Relaxed structures: Pmc21 ScAlN2(100) [wurtzite (11-20)] on Pmn21 Cu3AsS4(110)

2 cells of ScAlN2(100) on 1 of Cu3AsS4(110), with [010] along [001]; the film is strained by +3.2% and −1.5% in the plane and −0.7% along its normal. The learned potential PET-MAD placed the film on the substrate, for up to three pairs of terminations. DFT then relaxed up to 6 Å on each side of the interface, with the rest of the substrate held and the rest of the film rigid, and the same atoms of each slab alone.

The interface (24 Al, 10 As, 30 Cu, 48 N, 40 S and 24 Sc atoms), relaxed in r2SCAN+rVV10:
176
Lattice="6.1074 0 0 0 9.7234 0 0 0 56" pbc="T T F"
S 3.785 2.035 6.716
S 0.773 4.373 7.189
Cu 5.856 2.414 7.377
Cu 2.853 3.802 7.677
S 3.757 8.398 7.85
S 0.78 0.653 8.219
As 3.045 0.705 8.318
Cu 5.821 8.487 8.559
As 0.02 4.949 9.18
S 3.888 5.043 9.157
S 0.856 6.981 9.637
Cu 3.115 7.124 9.591
Cu 6.067 1.437 10.218
S 3.796 1.427 10.333
S 0.765 3.526 10.732
Cu 3.044 3.56 10.695
S 3.849 7.721 11.628
Cu 6.103 7.721 11.618
S 0.753 0.115 11.938
Cu 3.01 0.062 11.971
Cu 6.064 4.267 12.726
S 3.807 4.242 12.783
S 0.817 6.306 13.197
As 3.055 6.324 13.176
As 0.002 0.792 13.946
S 3.871 0.81 13.925
S 0.753 2.874 14.339
Cu 3.01 2.849 14.396
S 3.807 7.001 15.184
Cu 6.064 7.054 15.151
S 0.779 9.144 15.522
Cu 3.048 9.139 15.527
S 3.833 3.506 16.415
Cu 6.101 3.51 16.41
S 0.753 5.648 16.753
Cu 3.01 5.596 16.786
Cu 6.064 0.077 17.541
S 3.807 0.052 17.598
S 0.817 2.116 18.012
As 3.055 2.134 17.991
S 3.871 6.344 18.74
As 0.002 6.326 18.761
S 0.753 8.408 19.154
Cu 3.01 8.383 19.211
S 3.807 2.811 19.999
Cu 6.064 2.864 19.966
Cu 3.048 4.95 20.342
S 0.779 4.954 20.337
S 3.833 9.039 21.23
Cu 6.101 9.043 21.225
Cu 3.01 1.406 21.601
S 0.753 1.459 21.568
S 3.807 5.585 22.413
Cu 6.064 5.611 22.356
S 0.817 7.65 22.827
As 3.055 7.667 22.806
As 0.002 2.136 23.576
S 3.871 2.154 23.555
S 0.753 4.218 23.969
Cu 3.01 4.193 24.026
S 3.829 8.3 24.822
Cu 6.072 8.343 24.807
Cu 3.032 0.688 25.11
S 0.771 0.702 25.157
Cu 0.004 5.162 25.909
S 3.824 5.013 25.991
S 0.722 7.165 26.513
Cu 2.943 7.079 26.586
S 3.804 1.225 27.198
Cu 6.031 1.463 27.166
As 3.056 3.33 27.262
S 0.811 3.545 27.276
S 3.827 7.977 28.655
S 3.797 4.051 29.177
As 0.051 8.055 29.18
S 0.939 1.014 29.287
Cu 3.167 0.323 29.434
Cu 0.326 3.325 29.413
S 0.812 5.916 29.533
Cu 3.003 6.101 29.717
N 5.769 8.422 31.046
N 4.061 1.067 31.076
Al 5.836 0.582 31.208
Al 4.053 2.892 31.256
N 5.811 3.473 31.25
Al 4.043 7.799 31.349
Al 5.842 5.328 31.427
N 4.153 5.986 31.362
Sc 2.91 0.65 32.72
Sc 0.834 7.931 32.747
N 0.73 0.853 32.817
Sc 0.844 3.001 32.83
N 2.996 3.27 32.799
Sc 2.895 5.45 32.809
N 2.968 8.221 32.828
N 0.758 5.78 32.93
N 4.046 1.02 34.431
N 5.763 8.323 34.41
Al 5.854 0.492 34.456
Al 3.956 2.912 34.466
N 5.75 3.464 34.453
Al 5.854 5.367 34.495
N 4.048 5.9 34.466
Al 3.95 7.796 34.469
Sc 2.903 0.606 36.099
N 0.731 0.87 36.098
Sc 0.784 3.039 36.097
N 2.953 3.281 36.098
Sc 2.903 5.468 36.099
N 0.731 5.732 36.098
Sc 0.784 7.901 36.097
N 2.953 8.143 36.098
Al 5.861 0.503 37.747
N 4.052 1.028 37.747
Al 3.939 2.927 37.747
N 5.744 3.477 37.747
Al 5.861 5.365 37.747
N 4.052 5.89 37.747
Al 3.939 7.788 37.747
N 5.744 8.339 37.747
Sc 2.903 0.606 39.397
N 0.731 0.87 39.396
Sc 0.784 3.039 39.395
N 2.953 3.281 39.396
Sc 2.903 5.468 39.397
N 0.731 5.732 39.396
Sc 0.784 7.901 39.395
N 2.953 8.143 39.396
Al 5.861 0.503 41.045
N 4.052 1.028 41.045
Al 3.939 2.927 41.045
N 5.744 3.477 41.045
Al 5.861 5.365 41.045
N 4.052 5.89 41.045
Al 3.939 7.788 41.045
N 5.744 8.339 41.045
Sc 2.903 0.606 42.695
N 0.731 0.87 42.694
Sc 0.784 3.039 42.694
N 2.953 3.281 42.694
Sc 2.903 5.468 42.695
N 0.731 5.732 42.694
Sc 0.784 7.901 42.694
N 2.953 8.143 42.694
Al 5.861 0.503 44.343
N 4.052 1.028 44.343
Al 3.939 2.927 44.343
N 5.744 3.477 44.343
Al 5.861 5.365 44.343
N 4.052 5.89 44.343
Al 3.939 7.788 44.343
N 5.744 8.339 44.343
Sc 2.906 0.618 45.997
N 0.734 0.872 45.963
Sc 0.789 3.05 45.991
N 2.961 3.297 45.965
Sc 2.906 5.48 45.997
N 0.734 5.734 45.963
Sc 0.789 7.912 45.991
N 2.961 8.159 45.965
Al 5.893 0.536 47.641
Al 3.911 2.967 47.644
Al 5.893 5.398 47.641
Al 3.911 7.829 47.644
N 4.055 1.055 47.686
N 5.751 3.486 47.683
N 4.055 5.917 47.686
N 5.751 8.348 47.683
N 0.86 0.939 49.158
N 2.841 3.37 49.163
N 0.86 5.8 49.158
N 2.841 8.232 49.163
Sc 2.869 0.632 49.304
Sc 0.833 3.063 49.299
Sc 2.869 5.494 49.304
Sc 0.833 7.925 49.299

The strained slab of Pmc21 ScAlN2(100) [wurtzite (11-20)] alone (24 Al, 48 N and 24 Sc atoms), relaxed in r2SCAN+rVV10:
96
Lattice="6.1074 0 0 0 9.7234 0 0 0 32" pbc="T T F"
N 4.034 1.078 6.934
N 5.801 3.509 6.934
N 4.034 5.94 6.934
N 5.801 8.371 6.934
Al 5.669 0.409 7.218
Al 4.165 2.841 7.217
Al 5.669 5.271 7.218
Al 4.165 7.702 7.217
Sc 2.889 0.602 8.52
Sc 0.838 3.033 8.52
Sc 2.889 5.463 8.52
Sc 0.838 7.895 8.52
N 0.737 0.874 8.604
N 2.99 3.304 8.604
N 0.737 5.735 8.604
N 2.99 8.165 8.604
Al 5.867 0.485 10.246
N 4.061 1.016 10.207
Al 3.968 2.913 10.245
N 5.774 3.45 10.207
Al 5.867 5.347 10.246
N 4.061 5.878 10.207
Al 3.968 7.775 10.245
N 5.774 8.311 10.207
Sc 2.924 0.594 11.863
N 0.752 0.858 11.862
Sc 0.805 3.027 11.862
N 2.974 3.269 11.862
Sc 2.924 5.456 11.863
N 0.752 5.72 11.862
Sc 0.805 7.889 11.862
N 2.974 8.131 11.862
Al 5.882 0.491 13.511
N 4.073 1.016 13.511
Al 3.961 2.915 13.511
N 5.765 3.465 13.511
Al 5.882 5.353 13.511
N 4.073 5.878 13.511
Al 3.961 7.776 13.511
N 5.765 8.327 13.511
Sc 2.924 0.594 15.162
N 0.752 0.858 15.161
Sc 0.805 3.027 15.16
N 2.974 3.269 15.161
Sc 2.924 5.456 15.162
N 0.752 5.72 15.161
Sc 0.805 7.889 15.16
N 2.974 8.131 15.161
Al 5.882 0.491 16.809
N 4.073 1.016 16.809
Al 3.961 2.915 16.809
N 5.765 3.465 16.809
Al 5.882 5.353 16.809
N 4.073 5.878 16.809
Al 3.961 7.776 16.809
N 5.765 8.327 16.809
Sc 2.924 0.594 18.46
N 0.752 0.858 18.459
Sc 0.805 3.027 18.458
N 2.974 3.269 18.459
Sc 2.924 5.456 18.46
N 0.752 5.72 18.459
Sc 0.805 7.889 18.458
N 2.974 8.131 18.459
Al 5.882 0.491 20.108
N 4.073 1.016 20.108
Al 3.961 2.915 20.108
N 5.765 3.465 20.108
Al 5.882 5.353 20.108
N 4.073 5.878 20.108
Al 3.961 7.776 20.108
N 5.765 8.327 20.108
N 0.755 0.86 21.727
N 2.982 3.285 21.73
N 0.755 5.722 21.727
N 2.982 8.147 21.73
Sc 2.927 0.606 21.762
Sc 0.81 3.038 21.756
Sc 2.927 5.468 21.762
Sc 0.81 7.9 21.756
Al 5.914 0.524 23.406
Al 3.932 2.955 23.409
N 5.772 3.474 23.447
Al 5.914 5.386 23.406
Al 3.932 7.817 23.409
N 5.772 8.335 23.447
N 4.076 1.043 23.45
N 4.076 5.905 23.45
N 0.881 0.926 24.922
N 2.862 3.358 24.927
N 0.881 5.788 24.922
N 2.862 8.22 24.927
Sc 2.89 0.62 25.069
Sc 0.854 3.051 25.064
Sc 2.89 5.482 25.069
Sc 0.854 7.913 25.064

The interface (24 Al, 10 As, 30 Cu, 48 N, 40 S and 24 Sc atoms), relaxed in r2SCAN+rVV10:
176
Lattice="6.1074 0 0 0 9.7234 0 0 0 57.6" pbc="T T F"
S 3.785 2.035 7.282
S 0.773 4.373 7.755
Cu 5.856 2.414 7.943
Cu 2.853 3.802 8.244
S 3.757 8.398 8.417
S 0.78 0.653 8.785
As 3.045 0.705 8.884
Cu 5.821 8.487 9.125
As 0.02 4.949 9.746
S 3.888 5.043 9.723
S 0.856 6.981 10.204
Cu 3.115 7.124 10.157
Cu 6.067 1.437 10.784
S 3.796 1.427 10.899
S 0.765 3.526 11.298
Cu 3.044 3.56 11.261
S 3.849 7.721 12.195
Cu 6.103 7.721 12.185
S 0.753 0.115 12.505
Cu 3.01 0.062 12.537
S 3.807 4.242 13.349
Cu 6.064 4.267 13.293
As 3.055 6.324 13.742
S 0.817 6.306 13.763
As 0.002 0.792 14.512
S 3.871 0.81 14.492
S 0.753 2.874 14.906
Cu 3.01 2.849 14.962
Cu 6.064 7.054 15.717
S 3.807 7.001 15.75
S 0.779 9.144 16.089
Cu 3.048 9.139 16.094
S 3.833 3.506 16.981
Cu 6.101 3.51 16.976
S 0.753 5.648 17.32
Cu 3.01 5.596 17.352
Cu 6.064 0.077 18.108
S 3.807 0.052 18.164
S 0.817 2.116 18.578
As 3.055 2.134 18.558
As 0.002 6.326 19.327
S 3.871 6.344 19.307
S 0.753 8.408 19.721
Cu 3.01 8.383 19.777
Cu 6.064 2.864 20.532
S 3.807 2.811 20.565
Cu 3.048 4.95 20.909
S 0.779 4.954 20.904
S 3.833 9.039 21.796
Cu 6.101 9.043 21.791
S 0.753 1.459 22.134
Cu 3.01 1.406 22.167
Cu 6.064 5.611 22.923
S 3.807 5.585 22.979
S 0.817 7.65 23.393
As 3.055 7.667 23.373
As 0.002 2.136 24.142
S 3.871 2.154 24.122
S 0.753 4.218 24.536
Cu 3.01 4.193 24.592
Cu 6.066 8.398 25.337
S 3.82 8.303 25.393
Cu 3.05 0.7 25.646
S 0.798 0.749 25.711
S 3.819 4.95 26.549
Cu 0.008 4.882 26.631
S 0.739 7.069 26.977
Cu 3.004 7.036 27.154
S 3.911 1.322 27.651
Cu 0.054 1.454 27.731
As 3.069 3.409 27.984
S 0.815 3.485 28.281
As 0.1 7.753 29.046
Cu 2.901 9.645 29.01
S 3.87 7.683 29.215
S 0.778 0.205 29.523
S 4.06 4.126 29.756
S 0.995 6.068 30.206
Cu 0.252 3.718 30.493
Cu 3.197 6.085 30.717
Sc 5.908 1.028 32.15
Sc 3.848 3.434 32.24
Sc 3.661 8.708 32.164
N 5.952 3.236 32.283
Sc 5.758 6.289 32.328
N 3.843 1.056 32.403
N 3.811 5.657 32.485
N 5.636 8.375 32.495
N 0.883 5.675 33.846
N 2.552 8.108 33.797
N 0.918 0.809 33.855
Al 2.723 1.352 33.941
N 2.602 3.234 33.879
Al 0.799 3.77 33.859
Al 2.698 6.202 33.897
Al 0.744 8.652 33.952
Sc 5.842 1.262 35.505
N 5.902 3.436 35.517
Sc 3.729 3.706 35.53
Sc 5.848 6.096 35.528
Sc 3.731 8.517 35.493
N 3.682 0.967 35.57
N 3.67 5.875 35.553
N 5.902 8.271 35.578
N 0.887 0.84 37.174
Al 2.696 1.365 37.174
N 2.579 3.253 37.174
Al 0.774 3.803 37.174
N 0.887 5.702 37.174
Al 2.696 6.227 37.174
N 2.579 8.114 37.174
Al 0.774 8.665 37.174
N 3.673 0.998 38.823
Sc 5.845 1.262 38.824
N 5.895 3.449 38.823
Sc 3.726 3.691 38.823
N 3.673 5.86 38.823
Sc 5.845 6.124 38.824
N 5.895 8.31 38.823
Sc 3.726 8.553 38.823
N 0.887 0.84 40.472
Al 2.696 1.365 40.472
N 2.579 3.253 40.472
Al 0.774 3.803 40.472
N 0.887 5.702 40.472
Al 2.696 6.227 40.472
N 2.579 8.114 40.472
Al 0.774 8.665 40.472
N 3.673 0.998 42.122
Sc 5.845 1.262 42.123
N 5.895 3.449 42.122
Sc 3.726 3.691 42.121
N 3.673 5.86 42.122
Sc 5.845 6.124 42.123
N 5.895 8.31 42.122
Sc 3.726 8.553 42.121
N 0.887 0.84 43.771
Al 2.696 1.365 43.771
N 2.579 3.253 43.771
Al 0.774 3.803 43.771
N 0.887 5.702 43.771
Al 2.696 6.227 43.771
N 2.579 8.114 43.771
Al 0.774 8.665 43.771
N 3.673 0.998 45.42
Sc 5.845 1.262 45.421
N 5.895 3.449 45.42
Sc 3.726 3.691 45.419
N 3.673 5.86 45.42
Sc 5.845 6.124 45.421
N 5.895 8.31 45.42
Sc 3.726 8.553 45.419
Al 2.685 1.366 47.032
Al 0.779 3.8 47.031
Al 2.685 6.228 47.032
Al 0.779 8.662 47.031
N 0.879 0.835 47.082
N 2.585 3.262 47.082
N 0.879 5.696 47.082
N 2.585 8.124 47.082
N 3.663 0.984 48.678
N 5.913 3.416 48.678
N 3.663 5.846 48.678
N 5.913 8.277 48.678
Sc 5.818 1.256 48.763
Sc 3.76 3.687 48.76
Sc 5.818 6.117 48.763
Sc 3.76 8.548 48.76
Al 2.48 1.449 50.046
Al 0.99 3.88 50.045
Al 2.48 6.311 50.046
Al 0.99 8.741 50.045
N 0.853 0.776 50.349
N 2.619 3.208 50.348
N 0.853 5.637 50.349
N 2.619 8.069 50.348

The strained slab of Pmc21 ScAlN2(100) [wurtzite (11-20)] alone (24 Al, 48 N and 24 Sc atoms), relaxed in r2SCAN+rVV10:
96
Lattice="6.1074 0 0 0 9.7234 0 0 0 32" pbc="T T F"
Sc 5.813 1.265 6.96
Sc 3.779 3.696 6.962
Sc 5.813 6.127 6.96
Sc 3.779 8.558 6.962
N 3.813 0.934 7.097
N 5.779 3.365 7.095
N 3.813 5.796 7.097
N 5.779 8.226 7.095
N 0.897 0.823 8.558
Al 2.723 1.352 8.607
N 2.584 3.253 8.559
Al 0.758 3.784 8.606
N 0.897 5.684 8.558
Al 2.723 6.214 8.607
N 2.584 8.114 8.559
Al 0.758 8.645 8.606
Sc 5.851 1.26 10.235
Sc 3.734 3.688 10.239
Sc 5.851 6.122 10.235
Sc 3.734 8.55 10.239
N 3.679 1.001 10.27
N 5.907 3.437 10.268
N 3.679 5.863 10.27
N 5.907 8.299 10.268
N 0.89 0.851 11.893
Al 2.699 1.376 11.893
N 2.583 3.264 11.893
Al 0.778 3.814 11.893
N 0.89 5.713 11.893
Al 2.699 6.237 11.893
N 2.583 8.125 11.893
Al 0.778 8.676 11.893
N 3.677 1.009 13.542
Sc 5.848 1.273 13.543
N 5.899 3.459 13.542
Sc 3.73 3.702 13.542
N 3.677 5.871 13.542
Sc 5.848 6.134 13.543
N 5.899 8.321 13.542
Sc 3.73 8.563 13.542
N 0.89 0.851 15.191
Al 2.699 1.376 15.191
N 2.583 3.264 15.191
Al 0.778 3.814 15.191
N 0.89 5.713 15.191
Al 2.699 6.237 15.191
N 2.583 8.125 15.191
Al 0.778 8.676 15.191
N 3.677 1.009 16.841
Sc 5.848 1.273 16.842
N 5.899 3.459 16.841
Sc 3.73 3.702 16.84
N 3.677 5.871 16.841
Sc 5.848 6.134 16.842
N 5.899 8.321 16.841
Sc 3.73 8.563 16.84
N 0.89 0.851 18.49
Al 2.699 1.376 18.49
N 2.583 3.264 18.49
Al 0.778 3.814 18.49
N 0.89 5.713 18.49
Al 2.699 6.237 18.49
N 2.583 8.125 18.49
Al 0.778 8.676 18.49
N 3.677 1.009 20.139
Sc 5.848 1.273 20.14
N 5.899 3.459 20.139
Sc 3.73 3.702 20.138
N 3.677 5.871 20.139
Sc 5.848 6.134 20.14
N 5.899 8.321 20.139
Sc 3.73 8.563 20.138
N 0.882 0.845 21.801
Al 2.689 1.377 21.751
N 2.589 3.273 21.801
Al 0.783 3.811 21.75
N 0.882 5.707 21.801
Al 2.689 6.238 21.751
N 2.589 8.135 21.801
Al 0.783 8.672 21.75
N 3.666 0.995 23.397
N 5.917 3.426 23.397
N 3.666 5.856 23.397
N 5.917 8.288 23.397
Sc 5.822 1.266 23.482
Sc 3.763 3.697 23.479
Sc 5.822 6.128 23.482
Sc 3.763 8.559 23.479
Al 2.484 1.46 24.765
Al 0.993 3.891 24.764
Al 2.484 6.322 24.765
Al 0.993 8.752 24.764
N 0.856 0.786 25.068
N 2.623 3.218 25.067
N 0.856 5.648 25.068
N 2.623 8.08 25.067
